Relaxed surfaces of Co2GeAs3 (Pm)

Miller indices refer to the conventional cell with roughly a = 5.2 Å, b = 3.0 Å, c = 5.9 Å, beta = 90.2°. A slab's termination, or an adsorbate's site, needn't be the most stable one. Unless it was free, the lattice is the bulk crystal's, which may come from another functional.

A (110) slab (24 As, 16 Co and 8 Ge atoms), relaxed in RPBE with the first 24 atoms held:
48
Lattice="8.5458 0 0 0.1167 8.6184 0 0 0 22.6995" pbc="T T F"
As 5.442 4.206 5.793
As 1.227 8.515 5.793
Ge 4.116 1.138 5.961
Ge 8.447 5.447 5.961
Co 3.342 3.324 6.366
Co 7.523 3.304 6.351
Co 3.308 7.613 6.351
Co 7.674 7.633 6.366
As 1.175 2.384 6.468
As 5.506 6.693 6.468
As 6.611 1.174 6.557
As 2.396 5.483 6.557
Ge 3.221 0.17 8.341
As 4.461 3.278 8.344
Ge 7.553 4.479 8.341
As 0.247 7.587 8.344
Co 2.302 2.349 8.818
Co 6.573 2.284 8.792
Co 2.358 6.593 8.792
Co 6.634 6.658 8.818
As 5.561 0.183 9.268
As 0.163 1.358 9.277
As 1.347 4.493 9.268
As 4.495 5.667 9.277
As 3.454 2.306 10.937
Ge 6.544 3.521 10.92
As 7.786 6.615 10.937
Ge 2.329 7.83 10.92
Co 1.337 1.403 11.331
Co 5.585 1.353 11.324
Co 1.371 5.662 11.324
Co 5.668 5.713 11.331
As 7.7 0.409 11.81
As 0.364 3.522 11.801
As 3.486 4.718 11.81
As 4.695 7.831 11.801
As 2.503 1.399 13.63
Ge 5.61 2.605 13.585
As 6.834 5.708 13.63
Ge 1.395 6.915 13.585
Co 4.697 0.398 13.738
Co 0.482 4.707 13.738
Co 0.32 0.532 13.766
Co 4.651 4.842 13.766
As 8.062 2.683 14.359
As 2.59 3.862 14.351
As 3.847 6.993 14.359
As 6.921 8.172 14.351

A (110) slab (24 As, 16 Co and 8 Ge atoms), relaxed in RPBE with the first 24 atoms held:
48
Lattice="8.5458 0 0 0.1167 8.6184 0 0 0 22.6995" pbc="T T F"
As 8.034 2.648 5.804
As 2.561 3.828 5.804
As 3.819 6.958 5.804
As 6.892 8.137 5.804
Co 4.664 0.367 6.408
Co 0.294 0.492 6.381
Co 0.45 4.676 6.408
Co 4.625 4.801 6.381
As 2.474 1.371 6.549
As 6.805 5.68 6.549
Ge 5.589 2.566 6.603
Ge 1.375 6.875 6.603
As 7.693 0.364 8.341
As 3.479 4.673 8.341
As 0.331 3.499 8.351
As 4.662 7.808 8.351
Co 5.557 1.29 8.826
Co 1.286 1.355 8.8
Co 1.342 5.599 8.826
Co 5.618 5.664 8.8
As 3.445 2.284 9.274
Ge 6.537 3.485 9.277
As 7.777 6.594 9.274
Ge 2.322 7.794 9.277
As 5.564 0.157 10.921
As 0.171 1.353 10.94
As 1.35 4.466 10.921
As 4.502 5.662 10.94
Co 2.28 2.319 11.342
Co 6.611 6.628 11.342
Co 6.546 2.224 11.379
Co 2.332 6.533 11.379
Ge 3.173 0.118 11.749
Ge 7.505 4.427 11.749
As 4.464 3.265 11.821
As 0.25 7.574 11.821
As 6.586 1.137 13.62
As 2.372 5.446 13.62
As 1.148 2.36 13.709
As 5.479 6.669 13.709
Co 3.319 3.29 13.792
Co 7.49 3.276 13.776
Co 3.275 7.585 13.776
Co 7.65 7.599 13.792
Ge 4.079 1.099 14.162
Ge 8.41 5.408 14.162
As 5.421 4.171 14.366
As 1.207 8.48 14.366

A (110) slab with H added as an adsorbate (24 As, 16 Co, 8 Ge and 1 H atoms, net moment 1.4 μB), relaxed in RPBE with the first 24 atoms held:
49
Lattice="8.5458 0 0 0.1167 8.6184 0 0 0 22.6995" pbc="T T F"
As 5.442 4.206 5.793
As 1.227 8.515 5.793
Ge 4.116 1.138 5.961
Ge 8.447 5.447 5.961
Co 3.342 3.324 6.366
Co 7.523 3.304 6.351
Co 3.308 7.613 6.351
Co 7.674 7.633 6.366
As 1.175 2.384 6.468
As 5.506 6.693 6.468
As 6.611 1.174 6.557
As 2.396 5.483 6.557
Ge 3.221 0.17 8.341
As 4.461 3.278 8.344
Ge 7.553 4.479 8.341
As 0.247 7.587 8.344
Co 2.302 2.349 8.818
Co 6.573 2.284 8.792
Co 2.358 6.593 8.792
Co 6.634 6.658 8.818
As 5.561 0.183 9.268
As 0.163 1.358 9.277
As 1.347 4.493 9.268
As 4.495 5.667 9.277
As 3.457 2.306 10.938
Ge 6.55 3.528 10.89
As 7.787 6.616 10.928
Ge 2.345 7.822 10.93
Co 1.343 1.392 11.334
Co 5.59 1.357 11.33
Co 1.361 5.656 11.317
Co 5.668 5.717 11.334
As 7.704 0.403 11.822
As 0.36 3.506 11.792
As 3.474 4.722 11.795
As 4.714 7.85 11.822
As 2.499 1.382 13.639
Ge 5.644 2.643 13.58
As 6.843 5.694 13.61
Ge 1.385 6.895 13.563
Co 0.483 4.683 13.728
Co 4.65 4.853 13.74
Co 0.326 0.508 13.775
Co 4.712 0.415 13.861
As 2.597 3.855 14.332
As 3.855 6.974 14.329
As 8.066 2.658 14.373
As 6.969 8.107 14.4
H 5.022 1.486 14.952

A (110) slab with H added as an adsorbate (24 As, 16 Co, 8 Ge and 1 H atoms, net moment 0.8 μB), relaxed in RPBE with the first 24 atoms held:
49
Lattice="8.5458 0 0 0.1167 8.6184 0 0 0 22.6995" pbc="T T F"
As 5.442 4.206 5.793
As 1.227 8.515 5.793
Ge 4.116 1.138 5.961
Ge 8.447 5.447 5.961
Co 3.342 3.324 6.366
Co 7.523 3.304 6.351
Co 3.308 7.613 6.351
Co 7.674 7.633 6.366
As 1.175 2.384 6.468
As 5.506 6.693 6.468
As 6.611 1.174 6.557
As 2.396 5.483 6.557
Ge 3.221 0.17 8.341
As 4.461 3.278 8.344
Ge 7.553 4.479 8.341
As 0.247 7.587 8.344
Co 2.302 2.349 8.818
Co 6.573 2.284 8.792
Co 2.358 6.593 8.792
Co 6.634 6.658 8.818
As 5.561 0.183 9.268
As 0.163 1.358 9.277
As 1.347 4.493 9.268
As 4.495 5.667 9.277
As 3.455 2.329 10.926
Ge 6.557 3.545 10.907
As 7.793 6.627 10.934
Ge 2.331 7.842 10.929
Co 1.34 1.41 11.329
Co 5.594 1.381 11.308
Co 1.382 5.676 11.33
Co 5.672 5.733 11.334
As 7.702 0.426 11.81
As 0.371 3.529 11.793
As 3.493 4.729 11.806
As 4.729 7.881 11.761
Ge 5.602 2.605 13.533
As 2.485 1.367 13.625
As 6.822 5.693 13.647
Ge 1.365 6.901 13.589
Co 4.673 0.371 13.73
Co 0.471 4.682 13.74
Co 0.3 0.514 13.768
Co 4.646 4.796 13.763
As 2.586 3.834 14.348
As 6.885 8.15 14.35
As 8.043 2.657 14.366
As 3.778 6.93 14.482
H 3.54 7.105 15.994

A (110) slab with H added as an adsorbate (24 As, 16 Co, 8 Ge and 1 H atoms, net moment 0.8 μB), relaxed in RPBE with the first 24 atoms held:
49
Lattice="8.5458 0 0 0.1167 8.6184 0 0 0 22.6995" pbc="T T F"
As 8.034 2.648 5.804
As 2.561 3.828 5.804
As 3.819 6.958 5.804
As 6.892 8.137 5.804
Co 4.664 0.367 6.408
Co 0.294 0.492 6.381
Co 0.45 4.676 6.408
Co 4.625 4.801 6.381
As 2.474 1.371 6.549
As 6.805 5.68 6.549
Ge 5.589 2.566 6.603
Ge 1.375 6.875 6.603
As 7.693 0.364 8.341
As 3.479 4.673 8.341
As 0.331 3.499 8.351
As 4.662 7.808 8.351
Co 5.557 1.29 8.826
Co 1.286 1.355 8.8
Co 1.342 5.599 8.826
Co 5.618 5.664 8.8
As 3.445 2.284 9.274
Ge 6.537 3.485 9.277
As 7.777 6.594 9.274
Ge 2.322 7.794 9.277
As 5.557 0.159 10.918
As 0.17 1.359 10.939
As 1.349 4.472 10.924
As 4.503 5.66 10.945
Co 2.28 2.322 11.333
Co 6.61 6.634 11.343
Co 6.545 2.227 11.378
Co 2.335 6.547 11.393
Ge 3.17 0.123 11.735
Ge 7.512 4.436 11.745
As 4.46 3.261 11.823
As 0.252 7.587 11.833
As 6.567 1.135 13.625
As 2.355 5.444 13.643
As 1.128 2.347 13.683
As 5.469 6.635 13.657
Co 3.301 3.283 13.792
Co 7.467 3.273 13.765
Co 3.258 7.549 13.818
Co 7.618 7.591 13.791
Ge 4.044 1.089 14.12
Ge 8.391 5.402 14.164
As 5.397 4.164 14.373
As 1.143 8.496 14.387
H 3.492 7.393 15.288

A (110) slab with S added as an adsorbate (24 As, 16 Co, 8 Ge and 1 S atoms, net moment 0.3 μB), relaxed in RPBE with the first 24 atoms held:
49
Lattice="8.5458 0 0 0.1167 8.6184 0 0 0 22.6995" pbc="T T F"
As 8.034 2.648 5.804
As 2.561 3.828 5.804
As 3.819 6.958 5.804
As 6.892 8.137 5.804
Co 4.664 0.367 6.408
Co 0.294 0.492 6.381
Co 0.45 4.676 6.408
Co 4.625 4.801 6.381
As 2.474 1.371 6.549
As 6.805 5.68 6.549
Ge 5.589 2.566 6.603
Ge 1.375 6.875 6.603
As 7.693 0.364 8.341
As 3.479 4.673 8.341
As 0.331 3.499 8.351
As 4.662 7.808 8.351
Co 5.557 1.29 8.826
Co 1.286 1.355 8.8
Co 1.342 5.599 8.826
Co 5.618 5.664 8.8
As 3.445 2.284 9.274
Ge 6.537 3.485 9.277
As 7.777 6.594 9.274
Ge 2.322 7.794 9.277
As 5.547 0.149 10.918
As 0.16 1.336 10.945
As 1.329 4.467 10.916
As 4.495 5.661 10.928
Co 2.259 2.324 11.323
Co 6.605 6.619 11.338
Co 6.531 2.205 11.394
Co 2.321 6.538 11.381
Ge 3.185 0.157 11.785
As 4.454 3.263 11.79
Ge 7.492 4.42 11.754
As 0.221 7.547 11.812
As 2.35 5.422 13.601
As 5.492 6.626 13.645
As 6.619 1.092 13.655
As 1.164 2.402 13.671
Co 3.271 7.528 13.739
Co 7.479 3.244 13.77
Co 3.319 3.298 13.752
Co 7.643 7.552 13.822
Ge 8.398 5.367 14.194
Ge 4.114 1.145 14.275
As 5.414 4.163 14.368
As 1.207 8.534 14.376
S 3.144 8.379 15.836

A (110) slab with S added as an adsorbate (24 As, 16 Co, 8 Ge and 1 S atoms, net moment 0.6 μB), relaxed in RPBE with the first 24 atoms held:
49
Lattice="8.5458 0 0 0.1167 8.6184 0 0 0 22.6995" pbc="T T F"
As 5.442 4.206 5.793
As 1.227 8.515 5.793
Ge 4.116 1.138 5.961
Ge 8.447 5.447 5.961
Co 3.342 3.324 6.366
Co 7.523 3.304 6.351
Co 3.308 7.613 6.351
Co 7.674 7.633 6.366
As 1.175 2.384 6.468
As 5.506 6.693 6.468
As 6.611 1.174 6.557
As 2.396 5.483 6.557
Ge 3.221 0.17 8.341
As 4.461 3.278 8.344
Ge 7.553 4.479 8.341
As 0.247 7.587 8.344
Co 2.302 2.349 8.818
Co 6.573 2.284 8.792
Co 2.358 6.593 8.792
Co 6.634 6.658 8.818
As 5.561 0.183 9.268
As 0.163 1.358 9.277
As 1.347 4.493 9.268
As 4.495 5.667 9.277
As 3.461 2.326 10.939
Ge 6.555 3.532 10.915
As 7.788 6.621 10.926
Ge 2.343 7.841 10.909
Co 1.347 1.406 11.33
Co 5.599 1.369 11.348
Co 1.381 5.671 11.327
Co 5.669 5.717 11.335
As 7.708 0.407 11.807
As 0.373 3.53 11.765
As 3.515 4.758 11.8
As 4.707 7.841 11.795
As 2.475 1.302 13.621
Ge 5.458 2.63 13.599
As 6.806 5.689 13.593
Ge 1.392 6.895 13.563
Co 0.472 4.701 13.712
Co 4.694 0.38 13.752
Co 0.315 0.463 13.771
Co 4.62 4.855 13.817
As 7.997 2.559 14.404
As 2.573 3.776 14.37
As 3.827 6.983 14.394
As 6.916 8.124 14.368
S 0.609 3.967 15.829
